Relaxed point defects in Sr5La6Nb4O24 (I41/a)

Each is one defect in a periodic cell, named by the atoms that it adds and removes. Nearby atoms may have rearranged, and its site needn't be the most stable one. Unless it was free, the lattice is the bulk crystal's, which may come from another functional.

O in place of one Nb atom (La12Nb7O49Sr10, charge +3), loosely relaxed in r2SCAN:
78
Lattice="-11.6395 0 0 0 -11.6395 0 -5.8197 -5.8197 8.2363" pbc="T T T"
O -6.146 -6.625 0.02
Nb -11.601 -0.025 0.005
O -1.299 -4.356 0.119
O -10.303 -1.56 0.134
O -4.996 -7.435 0.334
O -10.046 -4.542 0.34
La -3.232 -2.946 0.5
O -1.434 -1.358 0.466
O -6.993 -10.055 0.552
La -8.208 -2.658 0.553
O -7.139 -7 1.053
O -4.801 -4.704 1.202
O -4.59 -10.831 1.351
O -6.788 -12.646 1.468
Sr -2.642 -6.27 1.847
La -11.597 -2.996 1.837
Sr -8.864 -11.143 1.869
Sr -11.709 -8.717 1.874
O -11.739 -6.135 1.934
O -11.426 -11.271 1.999
O -2.721 -8.779 2.083
Sr -2.349 -11.401 2.223
O -9.225 -8.692 2.242
Sr -9.299 -6.035 2.302
La -5.778 -8.902 2.351
O -7.768 -3.91 2.632
O -3.816 -1.921 2.59
O -9.598 -13.298 2.828
O -13.635 -4.162 2.881
La -6.046 -5.368 3.414
La -5.488 -12.171 3.54
O -10.303 -4.075 3.642
O -12.957 -13.367 3.671
O -7.35 -10.167 3.727
O -4.363 -7.262 3.711
O -7.41 -7.25 3.837
O -4.339 -10.087 4.042
Nb -8.721 -14.512 4.12
Nb -2.911 -14.531 4.098
Nb -2.909 -8.712 4.069
Nb -8.732 -8.714 4.16
O -13.184 -7.257 4.19
La -11.283 -12.085 4.446
O -13.11 -10.135 4.388
O -10.144 -7.256 4.541
O -4.559 -4.079 4.505
O -7.117 -13.371 4.569
O -10.12 -10.097 4.709
La -11.949 -5.223 4.704
O -15.419 -13.288 5.37
O -7.95 -4.049 5.52
O -13.672 -15.515 5.628
O -9.666 -13.466 5.587
La -11.741 -8.493 5.829
Sr -15.099 -6.037 5.922
Sr -8.127 -11.412 5.976
O -8.229 -8.78 6.103
O -14.705 -8.655 6.094
La -5.854 -14.598 6.339
O -5.652 -11.306 6.261
Sr -14.717 -11.14 6.293
Sr -5.719 -8.74 6.266
Sr -8.515 -6.291 6.292
O -5.96 -6.148 6.297
O -10.684 -16.411 6.773
O -12.912 -6.593 6.943
O -12.486 -12.752 6.956
La -9.166 -14.789 7.614
La -14.221 -14.47 7.701
O -10.44 -7.327 7.656
O -15.929 -16.172 7.828
O -7.374 -12.982 7.823
O -12.271 -9.911 7.811
O -10.923 -10.389 8.019
O -16.252 -13.272 8.092
Nb -11.623 -17.447 8.228
O -7.133 -15.996 8.155
Nb -17.42 -11.669 8.202

O in place of one Nb atom (La12Nb7O49Sr10, charge -1, atomic moments summing to 1.7 μB), loosely relaxed in r2SCAN:
78
Lattice="-11.6395 0 0 0 -11.6395 0 -5.8197 -5.8197 8.2363" pbc="T T T"
Nb -11.67 -5.792 0.063
O -1.766 -4.892 0.056
O -9.978 -1.392 0.214
O -4.62 -7.448 0.393
O -10.474 -4.239 0.424
O -6.954 -10.055 0.464
O -1.536 -1.807 0.473
La -3.341 -3.217 0.58
La -8.121 -2.552 0.637
O -4.423 -10.692 1.056
O -7.027 -6.737 1.288
O -6.683 -12.527 1.52
O -4.867 -4.915 1.476
Sr -9.01 -11.083 1.719
Sr -11.59 -8.778 1.783
La -11.445 -2.418 1.835
Sr -2.716 -6.405 1.876
O -11.763 -6.265 1.994
O -2.469 -8.894 2.146
Sr -2.343 -11.504 2.175
La -5.72 -8.806 2.215
O -9.084 -8.55 2.154
Sr -9.263 -6.003 2.234
O -11.473 -11.268 2.272
O -3.861 -1.976 2.624
O -7.761 -3.908 2.677
O -2.05 -4.188 2.858
O -9.417 -13.162 2.98
La -6.053 -5.368 3.477
La -5.518 -12.171 3.573
O -4.409 -7.339 3.614
O -10.31 -3.993 3.596
O -12.983 -13.33 3.728
O -7.332 -10.139 3.666
O -4.263 -10.213 3.81
Nb -2.92 -8.752 4.127
Nb -8.686 -8.74 4.075
O -7.46 -7.181 4.078
Nb -14.516 -2.944 4.115
Nb -8.718 -14.563 4.173
O -10.21 -10.068 4.191
O -13.267 -7.286 4.324
O -10.214 -7.272 4.538
La -11.961 -5.315 4.509
O -7.093 -13.39 4.64
O -13.171 -10.137 4.624
O -4.476 -4.185 4.606
La -11.348 -12.09 4.798
O -3.858 -13.313 5.349
O -7.882 -4.129 5.515
O -13.576 -15.517 5.614
O -9.676 -13.607 5.682
La -11.605 -8.686 5.912
Sr -8.188 -11.473 5.99
O -15.117 -8.636 6.009
O -8.403 -8.906 6.051
Sr -15.102 -6.011 6.224
O -5.751 -11.218 6.325
Sr -8.634 -6.401 6.334
La -5.717 -14.556 6.353
Sr -14.823 -11.11 6.355
O -6.089 -6.059 6.453
Sr -5.874 -8.681 6.636
O -10.716 -4.887 6.621
O -12.649 -12.569 6.717
O -10.465 -10.805 6.87
O -12.919 -6.767 7.029
La -9.167 -14.86 7.657
La -14.032 -14.225 7.704
O -10.465 -7.423 7.74
O -15.83 -15.699 7.798
O -12.874 -10.092 7.786
O -6.017 -5.567 7.767
O -7.086 -13.367 7.899
O -7.11 -16.393 8.093
O -15.907 -12.805 8.118
Nb -11.666 -11.63 8.218
Nb -11.607 -5.8 8.158

O in place of one Nb atom (La12Nb7O49Sr10, charge -3), loosely relaxed in r2SCAN:
78
Lattice="-11.6395 0 0 0 -11.6395 0 -5.8197 -5.8197 8.2363" pbc="T T T"
Nb -11.666 -5.799 0.092
O -1.793 -4.949 0.064
O -9.903 -1.373 0.194
O -4.593 -7.445 0.371
O -6.962 -10.078 0.461
O -10.541 -4.219 0.459
O -1.524 -1.881 0.469
La -3.329 -3.26 0.616
La -8.07 -2.524 0.705
O -4.395 -10.645 1.006
O -7.021 -6.794 1.271
O -6.606 -12.512 1.536
O -4.889 -4.934 1.52
Sr -9.079 -11.061 1.672
Sr -11.612 -8.937 1.762
La -11.406 -2.239 1.84
Sr -2.725 -6.434 1.902
O -11.766 -6.344 2.009
Sr -2.309 -11.566 2.071
La -5.655 -8.854 2.172
O -2.44 -8.91 2.176
O -9.171 -8.569 2.181
Sr -9.258 -6.023 2.245
O -11.518 -11.462 2.358
O -3.869 -1.985 2.634
O -7.756 -3.948 2.684
O -2.084 -4.204 2.849
O -9.238 -13.157 2.913
La -6.062 -5.417 3.549
La -5.495 -12.192 3.621
O -7.306 -10.11 3.649
O -4.5 -7.385 3.565
O -10.331 -3.925 3.585
O -13.018 -13.348 3.777
O -4.237 -10.239 3.797
O -7.655 -7.078 4.006
Nb -8.666 -8.756 4.076
Nb -14.51 -2.962 4.131
Nb -8.704 -14.564 4.168
Nb -14.545 -8.759 4.153
O -10.156 -10.008 4.341
O -13.483 -7.13 4.328
La -11.956 -5.33 4.487
O -10.319 -7.242 4.601
O -4.479 -4.19 4.644
O -7.068 -13.392 4.677
La -11.364 -12.001 4.699
O -13.128 -10.051 4.685
O -3.848 -13.314 5.369
O -7.871 -4.116 5.5
O -13.567 -15.543 5.617
O -9.675 -13.566 5.633
Sr -8.192 -11.459 5.991
O -15.177 -8.651 5.995
La -11.522 -8.685 5.994
O -8.327 -8.867 6.053
O -6.17 -6.242 6.18
O -5.751 -11.239 6.338
Sr -8.624 -6.402 6.332
Sr -15.139 -6.016 6.276
La -5.687 -14.591 6.404
Sr -14.819 -11.1 6.378
O -10.725 -4.876 6.603
O -12.627 -12.51 6.697
Sr -5.883 -8.666 6.732
O -10.426 -10.744 6.957
O -12.894 -6.788 7.034
O -6.038 -5.346 7.356
La -9.118 -14.865 7.597
La -14.006 -14.202 7.706
O -12.889 -10.091 7.824
O -10.429 -7.408 7.79
O -15.765 -15.604 7.853
O -7.049 -13.41 7.937
O -7.301 -16.514 8.004
O -15.839 -12.717 8.131
Nb -11.598 -5.783 8.143
Nb -11.66 -11.638 8.23

O in place of one Nb atom (La12Nb7O49Sr10, charge -5), loosely relaxed in r2SCAN:
78
Lattice="-11.6395 0 0 0 -11.6395 0 -5.8197 -5.8197 8.2363" pbc="T T T"
Nb -11.635 -5.827 0.001
O -9.622 -0.684 0.023
Nb -5.862 -11.633 0.084
O -1.72 -4.843 0.152
O -4.589 -7.351 0.446
O -7.058 -10.033 0.497
O -10.477 -4.269 0.621
La -3.435 -3.262 0.567
La -8.463 -2.642 0.601
O -1.792 -1.715 0.586
O -4.583 -10.658 1.248
O -7.068 -6.716 1.288
O -6.795 -12.584 1.527
Sr -11.674 -9.007 1.505
O -4.886 -4.926 1.551
Sr -9.008 -11.049 1.936
O -11.776 -6.456 1.896
La -11.758 -2.55 1.878
Sr -2.318 -11.454 2.041
Sr -2.659 -6.327 1.966
La -5.912 -8.761 2.224
O -2.432 -8.817 2.188
Sr -9.373 -6.008 2.245
O -9.224 -8.579 2.269
O -11.542 -11.356 2.388
O -7.873 -3.943 2.618
O -3.963 -1.921 2.634
O -9.535 -13.341 2.716
O -13.63 -4.087 2.853
La -6.189 -5.428 3.528
O -10.459 -4.01 3.63
La -5.556 -12.115 3.708
O -7.085 -10.184 3.666
O -4.401 -7.469 3.712
O -13.104 -13.254 3.779
O -7.279 -7.481 3.914
O -4.04 -10.305 4.005
Nb -2.994 -14.497 4.095
Nb -14.488 -8.729 4.088
Nb -8.8 -2.907 4.104
Nb -8.802 -8.673 4.215
O -9.668 -10.39 4.338
O -13.318 -7.13 4.308
O -4.463 -4.169 4.409
O -7.14 -13.513 4.6
La -11.385 -11.939 4.609
O -12.96 -10.002 4.636
O -10.164 -7.336 4.687
La -11.969 -5.225 4.762
O -8.178 -4.287 5.345
O -3.912 -13.326 5.4
O -13.652 -15.481 5.627
O -9.692 -13.499 5.566
O -5.961 -5.966 5.832
Sr -5.747 -8.538 5.964
Sr -15.149 -5.938 5.994
Sr -8.176 -11.447 6.059
O -8.219 -8.839 6.118
O -14.818 -8.612 6.098
La -11.837 -8.573 6.137
La -5.99 -15.135 6.34
Sr -14.75 -11.109 6.305
O -5.694 -11.079 6.301
O -12.605 -12.513 6.726
Sr -8.286 -6.365 6.679
O -10.727 -4.843 6.762
O -12.863 -6.581 6.923
O -10.448 -10.633 6.994
La -9.247 -14.863 7.616
La -14.148 -14.209 7.649
O -6.961 -13.277 7.709
O -15.976 -15.516 7.792
O -12.877 -10.028 7.849
O -10.514 -7.385 7.822
O -7.47 -16.102 8.088
O -15.68 -12.544 8.143
Nb -11.647 -11.637 8.231
O -16.388 -7.604 8.155

O in place of one Nb atom (La12Nb7O49Sr10, charge +2, atomic moments summing to 0.9 μB), loosely relaxed in r2SCAN:
78
Lattice="-11.6395 0 0 0 -11.6395 0 -5.8197 -5.8197 8.2363" pbc="T T T"
Nb -5.784 -11.611 0.015
O -1.257 -4.269 0.079
O -10.324 -1.534 0.122
O -10.081 -4.495 0.346
O -6.983 -10.005 0.509
La -3.248 -2.988 0.543
O -1.47 -1.319 0.469
La -8.227 -2.655 0.557
O -7.181 -6.801 0.664
O -4.468 -7.638 0.915
O -4.545 -10.749 1.309
O -4.884 -4.678 1.317
O -6.768 -12.592 1.479
Sr -8.847 -11.121 1.841
Sr -11.649 -8.715 1.835
La -11.602 -3.001 1.81
O -11.428 -11.257 1.992
Sr -2.698 -6.363 1.955
O -11.759 -6.087 1.951
O -9.216 -8.693 2.247
Sr -9.285 -6.049 2.228
Sr -2.358 -11.407 2.26
O -2.415 -8.9 2.28
La -5.755 -8.767 2.295
O -7.795 -3.902 2.538
O -3.857 -1.863 2.582
O -2.162 -4.098 2.712
O -9.535 -13.314 2.768
La -6.137 -5.298 3.534
O -12.95 -13.408 3.636
La -5.535 -12.098 3.577
O -10.306 -4.075 3.62
O -7.402 -10.202 3.766
O -7.374 -7.285 3.75
O -4.297 -7.329 3.869
Nb -8.741 -14.533 4.104
O -4.315 -10.1 4.094
Nb -14.513 -8.748 4.149
Nb -2.941 -2.881 4.052
Nb -8.722 -8.717 4.169
O -13.155 -7.252 4.281
La -11.322 -12.051 4.412
O -13.074 -10.23 4.537
O -4.54 -4.101 4.536
O -7.154 -13.348 4.606
O -10.127 -7.247 4.55
La -11.908 -5.25 4.739
O -10.116 -10.097 4.754
O -7.742 -4.193 5.232
O -3.86 -13.302 5.326
O -13.653 -15.512 5.553
O -9.695 -13.535 5.568
La -11.748 -8.524 5.864
Sr -15.083 -6.053 5.945
Sr -8.172 -11.422 5.982
O -8.219 -8.739 6.105
O -14.576 -8.687 6.208
Sr -5.724 -8.746 6.241
La -5.885 -14.559 6.33
O -5.714 -11.317 6.258
Sr -14.816 -11.149 6.333
Sr -8.532 -6.256 6.331
O -5.958 -6.196 6.295
O -12.779 -12.575 6.62
O -10.649 -4.799 6.746
O -12.887 -6.529 6.95
La -14.242 -14.487 7.615
O -10.45 -7.348 7.702
O -15.952 -16.133 7.814
La -9.256 -14.747 7.775
O -12.11 -12.669 7.831
O -7.348 -12.968 7.864
O -12.258 -9.946 7.859
O -7.134 -15.974 8.078
O -16.179 -13.169 8.102
Nb -5.835 -11.653 8.218
O -11.017 -10.581 8.165
Nb -5.813 -5.841 8.224

O in place of one Nb atom (La12Nb7O49Sr10, charge -2, atomic moments summing to 0.9 μB), loosely relaxed in r2SCAN:
78
Lattice="-11.6395 0 0 0 -11.6395 0 -5.8197 -5.8197 8.2363" pbc="T T T"
Nb -11.663 -5.793 0.086
O -1.792 -4.956 0.064
O -9.914 -1.374 0.172
O -4.608 -7.451 0.371
O -10.511 -4.236 0.441
O -1.544 -1.844 0.427
O -6.967 -10.058 0.456
La -3.34 -3.253 0.579
La -8.098 -2.55 0.664
O -4.416 -10.667 1.038
O -7.027 -6.772 1.267
O -6.653 -12.516 1.509
O -4.876 -4.935 1.479
Sr -9.069 -11.074 1.691
Sr -11.607 -8.903 1.833
La -11.43 -2.24 1.823
Sr -2.717 -6.429 1.886
O -11.756 -6.325 1.999
Sr -2.331 -11.536 2.147
O -2.469 -8.909 2.156
La -5.684 -8.824 2.188
O -9.116 -8.557 2.164
Sr -9.253 -6.013 2.248
O -11.529 -11.47 2.348
O -3.877 -1.999 2.614
O -7.761 -3.93 2.682
O -9.292 -13.147 2.936
O -2.077 -4.21 2.853
La -6.048 -5.373 3.473
La -5.514 -12.181 3.565
O -4.453 -7.363 3.609
O -10.325 -3.941 3.577
O -7.311 -10.109 3.655
O -13.024 -13.348 3.777
O -4.252 -10.231 3.816
Nb -14.556 -8.758 4.137
Nb -8.668 -8.735 4.083
O -7.55 -7.097 4.059
Nb -14.519 -2.959 4.115
Nb -8.723 -14.555 4.169
O -10.172 -9.977 4.302
O -13.355 -7.218 4.321
La -11.952 -5.297 4.49
O -13.145 -10.09 4.637
O -10.258 -7.229 4.579
O -4.489 -4.196 4.632
O -7.076 -13.383 4.654
La -11.357 -12.002 4.688
O -3.871 -13.312 5.341
O -7.876 -4.107 5.517
O -13.59 -15.54 5.622
O -9.675 -13.575 5.651
La -11.573 -8.665 5.949
Sr -8.192 -11.454 5.978
O -15.13 -8.648 6.003
O -8.311 -8.871 6.052
Sr -15.091 -6.013 6.224
O -5.76 -11.23 6.336
Sr -8.619 -6.391 6.338
La -5.707 -14.54 6.365
Sr -14.824 -11.119 6.353
O -6.081 -6.077 6.438
O -10.715 -4.867 6.612
O -12.64 -12.564 6.7
Sr -5.86 -8.681 6.675
O -10.448 -10.761 6.911
O -12.891 -6.768 7.013
La -9.144 -14.85 7.628
La -14.035 -14.219 7.699
O -15.85 -15.696 7.828
O -12.895 -10.106 7.792
O -10.445 -7.412 7.756
O -6.029 -5.579 7.754
O -7.082 -13.415 7.918
O -7.161 -16.46 8.069
O -15.882 -12.778 8.103
Nb -11.601 -5.784 8.145
Nb -11.673 -11.641 8.194

O in place of one Nb atom (La12Nb7O49Sr10, charge -4, atomic moments summing to 0.9 μB), loosely relaxed in r2SCAN:
78
Lattice="-11.6395 0 0 0 -11.6395 0 -5.8197 -5.8197 8.2363" pbc="T T T"
Nb -11.649 -5.825 0.079
O -1.735 -4.842 0.082
O -9.916 -1.349 0.214
O -4.598 -7.414 0.411
O -7.002 -10.079 0.451
O -10.532 -4.189 0.495
O -1.57 -1.803 0.48
La -3.34 -3.24 0.642
La -8.102 -2.535 0.694
O -4.463 -10.606 1.078
O -7.026 -6.757 1.267
O -4.866 -4.916 1.485
O -6.595 -12.523 1.583
Sr -9.072 -11.06 1.702
Sr -11.644 -8.998 1.702
Sr -2.699 -6.416 1.891
La -11.432 -2.233 1.851
Sr -2.309 -11.483 2.023
O -11.765 -6.349 2.005
O -2.4 -8.862 2.229
La -5.746 -8.845 2.205
O -9.179 -8.584 2.171
Sr -9.281 -6.006 2.26
O -11.51 -11.477 2.377
O -7.782 -3.924 2.649
O -3.885 -1.962 2.672
O -9.234 -13.167 2.897
O -2.102 -4.2 2.88
La -6.066 -5.384 3.444
O -4.444 -7.407 3.501
O -10.365 -3.902 3.586
La -5.489 -12.209 3.728
O -7.348 -10.124 3.663
O -13.034 -13.344 3.797
O -4.245 -10.23 3.818
O -7.656 -7.088 3.912
Nb -8.7 -8.716 4.097
Nb -14.538 -14.582 4.166
Nb -8.718 -14.557 4.168
Nb -2.935 -8.728 4.152
O -10.21 -9.956 4.35
O -13.423 -7.142 4.395
La -11.942 -5.305 4.521
O -10.268 -7.212 4.642
O -4.501 -4.201 4.63
O -7.08 -13.451 4.735
La -11.378 -11.972 4.695
O -13.137 -10.058 4.694
O -3.866 -13.349 5.436
O -7.902 -4.243 5.394
O -13.58 -15.546 5.644
O -9.678 -13.558 5.615
O -5.898 -6.544 5.687
Sr -8.173 -11.453 6.026
O -8.28 -8.855 6.05
O -15.146 -8.64 6.029
La -11.561 -8.65 5.988
O -5.716 -11.177 6.328
Sr -15.089 -6.004 6.274
Sr -14.793 -11.087 6.377
La -5.857 -14.888 6.462
Sr -8.459 -6.399 6.461
O -10.726 -4.9 6.642
O -12.623 -12.537 6.7
Sr -5.845 -8.701 6.803
O -10.421 -10.751 6.931
O -5.917 -5.812 6.894
O -12.901 -6.802 7.097
La -9.193 -14.889 7.627
La -14.074 -14.202 7.704
O -12.869 -10.081 7.814
O -10.407 -7.391 7.803
O -15.843 -15.638 7.884
O -7.025 -13.279 7.875
O -7.378 -16.108 8.131
O -15.759 -12.625 8.174
Nb -11.649 -11.655 8.201
Nb -11.599 -5.801 8.205

Sr in place of one O atom (La12Nb8O47Sr11, charge +2), loosely relaxed in r2SCAN:
78
Lattice="-11.6395 0 0 0 -11.6395 0 -5.8197 -5.8197 8.2363" pbc="T T T"
Nb -5.837 -0.025 0.031
O -10.313 -1.38 0.103
O -9.941 -4.538 0.327
La -2.921 -3.041 0.319
La -8.452 -2.68 0.28
O -1.508 -1.137 0.342
O -7.072 -10.125 0.488
O -4.644 -7.485 0.615
O -4.354 -4.834 0.722
O -7.223 -7.101 1.002
O -4.617 -10.757 1.312
O -6.827 -1.05 1.474
Sr -5.669 -3.139 1.842
O -11.46 -11.16 1.863
Sr -8.923 -11.197 1.854
Sr -11.745 -8.649 1.86
Sr -2.773 -6.303 1.928
O -11.765 -6.076 1.916
La -11.529 -2.873 1.888
Sr -9.192 -6.126 2.145
O -2.602 -8.867 2.159
La -5.942 -8.747 2.206
Sr -2.342 -11.414 2.251
O -9.315 -8.755 2.289
O -3.836 -13.426 2.554
O -7.749 -4.003 2.611
O -2.042 -4.021 2.567
O -9.618 -13.329 2.87
O -12.924 -13.349 3.535
O -10.297 -4.139 3.572
La -5.542 -11.946 3.65
O -7.45 -10.304 3.753
O -4.363 -7.268 3.779
O -7.364 -7.545 3.952
La -6.249 -5.574 3.977
Nb -2.882 -2.883 3.968
O -4.44 -9.99 4.108
Nb -2.922 -8.718 4.067
O -4.543 -4.052 4.129
Nb -8.71 -2.98 4.067
Nb -8.874 -8.849 4.163
O -13.197 -7.278 4.217
O -7.084 -13.462 4.459
O -13.201 -10.175 4.471
O -10.173 -7.327 4.606
O -10.193 -10.218 4.671
La -11.862 -5.356 4.69
La -11.392 -12.24 4.808
O -3.787 -13.359 5.312
O -7.873 -4.245 5.361
O -13.63 -3.929 5.426
O -9.61 -13.676 5.628
La -11.8 -8.649 5.931
Sr -15.055 -6.014 5.909
Sr -8.235 -11.529 5.957
Sr -5.799 -8.775 6.049
O -14.759 -8.614 6.135
O -5.728 -11.487 6.189
O -8.354 -8.895 6.171
O -5.982 -6.215 6.205
La -5.816 -14.378 6.337
Sr -14.743 -11.167 6.299
Sr -8.62 -6.366 6.374
O -12.769 -12.584 6.636
O -10.645 -4.92 6.766
O -12.896 -6.61 6.905
O -15.988 -16.036 7.609
La -14.077 -14.335 7.557
La -9.214 -14.825 7.704
O -12.551 -10.013 7.79
O -7.333 -12.896 7.903
O -10.566 -7.52 7.876
O -7.062 -15.793 8.028
O -16.115 -13.115 8.096
Nb -5.805 -17.325 8.192
Nb -11.636 -11.772 8.23
Nb -17.417 -11.612 8.227
O -6.692 -9.875 8.191

Sr in place of one O atom (La12Nb8O47Sr11, charge +4), loosely relaxed in r2SCAN:
78
Lattice="-11.6395 0 0 0 -11.6395 0 -5.8197 -5.8197 8.2363" pbc="T T T"
Nb -5.847 -11.669 0.047
O -10.398 -1.479 0.089
O -4.251 -4.984 0.208
O -9.936 -4.53 0.344
La -2.907 -3.017 0.302
La -8.469 -2.656 0.289
O -1.525 -1.129 0.334
O -7.043 -10.057 0.515
O -4.764 -7.594 0.497
O -4.602 -10.732 1.266
O -6.807 -12.687 1.512
O -6.856 -6.416 1.536
Sr -8.879 -11.169 1.815
Sr -2.748 -6.34 1.837
Sr -5.651 -3.183 1.754
O -11.443 -11.181 1.919
Sr -11.728 -8.654 1.879
O -11.763 -6.044 1.915
La -11.546 -3.021 1.856
O -2.616 -8.86 2.137
Sr -2.395 -11.407 2.216
Sr -9.247 -6.067 2.219
La -5.857 -8.767 2.3
O -9.25 -8.722 2.31
O -2.163 -4.05 2.499
O -3.894 -13.409 2.566
O -7.76 -3.858 2.642
O -9.695 -13.284 2.884
O -12.966 -13.409 3.495
O -10.299 -4.125 3.601
La -5.587 -11.967 3.688
O -4.343 -7.251 3.726
O -7.493 -10.342 3.777
Nb -2.94 -2.898 3.922
Nb -2.917 -8.724 4.049
La -6.33 -5.548 3.982
O -4.626 -4.033 4.044
Nb -8.743 -14.537 4.104
O -4.478 -9.964 4.052
O -7.31 -7.607 4.062
Nb -8.843 -8.85 4.193
O -13.171 -7.312 4.219
O -13.207 -10.214 4.433
La -11.353 -12.157 4.454
O -7.133 -13.413 4.574
O -10.166 -7.328 4.605
La -11.87 -5.364 4.701
O -10.21 -10.181 4.832
O -15.373 -13.433 5.376
O -7.956 -4.195 5.41
O -13.694 -3.989 5.389
O -9.689 -13.547 5.635
La -11.826 -8.632 5.934
Sr -15.088 -6.05 5.859
Sr -8.231 -11.491 6.064
Sr -5.784 -8.758 6.1
O -14.745 -8.647 6.11
O -5.664 -11.488 6.189
O -8.331 -8.875 6.207
O -5.978 -6.137 6.226
Sr -14.704 -11.186 6.292
La -5.847 -14.434 6.35
Sr -8.629 -6.373 6.373
O -12.554 -12.616 6.689
O -10.674 -4.951 6.753
O -12.962 -6.59 6.964
La -14.109 -14.486 7.437
La -9.218 -14.895 7.647
O -15.922 -16.084 7.67
O -12.594 -10.067 7.807
O -7.254 -12.961 7.899
O -10.611 -7.543 7.885
O -7.032 -15.81 8.062
O -15.994 -13.098 8.115
Nb -17.443 -17.361 8.22
Nb -11.696 -11.852 8.216
Nb -17.361 -11.654 8.201
O -6.725 -9.953 8.171

Sr in place of one O atom (La12Nb8O47Sr11, charge -2), loosely relaxed in r2SCAN:
78
Lattice="-11.6395 0 0 0 -11.6395 0 -5.8197 -5.8197 8.2363" pbc="T T T"
O -1.411 -4.433 0.049
Nb -5.857 -5.828 0.061
O -10.237 -1.343 0.163
O -1.462 -1.548 0.294
O -10.184 -4.355 0.387
La -8.307 -2.603 0.401
La -3.35 -3.293 0.513
O -6.772 -9.847 0.634
O -4.673 -7.379 0.649
Sr -3.276 -11.651 0.723
O -7.158 -6.676 1.226
O -7.024 -12.488 1.441
O -4.872 -4.834 1.528
La -11.612 -2.869 1.827
O -11.745 -11.171 1.902
Sr -9.113 -11.125 1.882
Sr -2.692 -6.352 1.869
O -11.731 -6.242 1.904
O -2.599 -8.981 2.123
O -9.209 -8.625 2.104
Sr -9.266 -6.028 2.194
Sr -11.73 -8.712 2.486
La -5.845 -8.617 2.5
O -7.739 -3.779 2.467
O -3.662 -1.841 2.489
O -2.01 -4.16 2.797
O -9.698 -13.281 2.909
Sr -13.799 -11.525 3.239
La -5.624 -12.126 3.475
La -6.063 -5.31 3.575
O -12.679 -13.575 3.739
O -7.337 -10.269 3.682
O -4.287 -10.287 3.684
O -4.365 -7.088 3.709
O -10.235 -4.163 3.659
O -7.441 -7.195 3.898
Nb -8.699 -8.783 4.016
Nb -8.63 -2.94 3.981
Nb -3.057 -8.642 4.113
O -13.302 -7.175 4.089
Nb -14.514 -2.95 4.12
O -10.122 -10.26 4.194
O -10.282 -7.294 4.429
O -7.138 -13.377 4.597
La -11.927 -5.415 4.577
O -4.527 -3.887 4.634
O -13.048 -9.969 4.719
La -11.169 -12.234 4.848
O -15.051 -13.003 5.092
O -7.708 -4.239 5.128
O -13.613 -15.594 5.603
O -9.565 -13.618 5.609
Sr -8.124 -11.394 5.939
La -11.425 -8.794 6.033
O -8.442 -8.833 6.001
O -15.194 -8.648 6.006
Sr -8.519 -6.311 6.015
Sr -15.104 -6.035 6.017
O -5.679 -11.233 6.234
O -5.938 -6.208 6.236
La -5.9 -14.6 6.523
Sr -14.767 -11.061 6.473
Sr -5.945 -8.701 6.573
O -12.518 -12.661 6.773
O -10.6 -16.524 6.935
O -12.912 -7.052 6.894
O -10.308 -10.874 7.013
La -9.241 -14.585 7.625
La -14.085 -14.312 7.708
O -12.779 -10.071 7.743
O -7.463 -16.08 7.812
O -15.958 -16.02 7.801
O -7.357 -13.027 7.803
O -10.414 -7.426 7.78
O -15.932 -12.982 7.917
Nb -12.001 -17.355 8.138
Nb -5.891 -17.366 8.19
Nb -5.817 -11.699 8.187

Sr in place of one O atom (La12Nb8O47Sr11, charge +3, atomic moments summing to 0.7 μB), loosely relaxed in r2SCAN:
78
Lattice="-11.6395 0 0 0 -11.6395 0 -5.8197 -5.8197 8.2363" pbc="T T T"
Nb -5.838 -0.023 0.035
O -10.331 -1.416 0.087
O -9.94 -4.542 0.327
La -2.922 -3.039 0.316
La -8.454 -2.684 0.276
O -1.498 -1.153 0.341
O -7.057 -10.092 0.49
O -4.669 -7.516 0.587
O -4.372 -4.87 0.633
O -7.195 -7.009 1.059
O -4.629 -10.762 1.327
O -6.827 -1.049 1.477
Sr -8.894 -11.191 1.817
Sr -5.669 -3.145 1.816
O -11.45 -11.187 1.902
Sr -11.753 -8.658 1.865
Sr -2.766 -6.309 1.896
O -11.76 -6.076 1.911
La -11.533 -2.942 1.863
O -2.628 -8.86 2.145
Sr -2.367 -11.412 2.222
La -5.896 -8.769 2.242
Sr -9.222 -6.118 2.194
O -9.329 -8.777 2.325
O -3.854 -13.428 2.561
O -7.742 -3.995 2.632
O -2.066 -4.038 2.567
O -9.646 -13.314 2.878
O -12.939 -13.364 3.501
O -10.293 -4.131 3.585
La -5.54 -11.953 3.663
O -7.476 -10.32 3.767
O -4.374 -7.246 3.752
O -7.375 -7.549 3.969
La -6.263 -5.571 4.001
Nb -2.896 -2.889 3.961
O -4.468 -9.961 4.099
Nb -2.93 -8.709 4.053
O -4.574 -4.028 4.137
Nb -8.713 -2.954 4.081
Nb -8.864 -8.852 4.187
O -13.212 -7.264 4.21
O -13.205 -10.171 4.43
O -7.084 -13.455 4.477
La -11.362 -12.198 4.599
O -10.176 -7.328 4.613
La -11.869 -5.341 4.698
O -10.207 -10.194 4.816
O -15.384 -13.368 5.342
O -7.904 -4.214 5.397
O -13.644 -3.929 5.431
O -9.627 -13.604 5.619
La -11.837 -8.613 5.921
Sr -15.059 -6.013 5.899
Sr -8.196 -11.52 5.979
Sr -5.783 -8.765 6.089
O -14.747 -8.618 6.121
O -5.693 -11.493 6.185
O -8.323 -8.882 6.192
O -5.983 -6.177 6.216
La -5.804 -14.407 6.341
Sr -14.713 -11.161 6.286
Sr -8.625 -6.367 6.381
O -12.649 -12.563 6.602
O -10.649 -4.919 6.772
O -12.913 -6.592 6.917
La -14.065 -14.347 7.533
O -15.956 -16.054 7.65
La -9.203 -14.834 7.674
O -12.565 -10.025 7.752
O -7.309 -12.922 7.89
O -10.574 -7.517 7.877
O -7.05 -15.809 8.056
O -16.084 -13.134 8.104
Nb -17.436 -17.338 8.215
Nb -11.697 -11.825 8.219
Nb -17.394 -11.641 8.217
O -6.716 -9.923 8.187
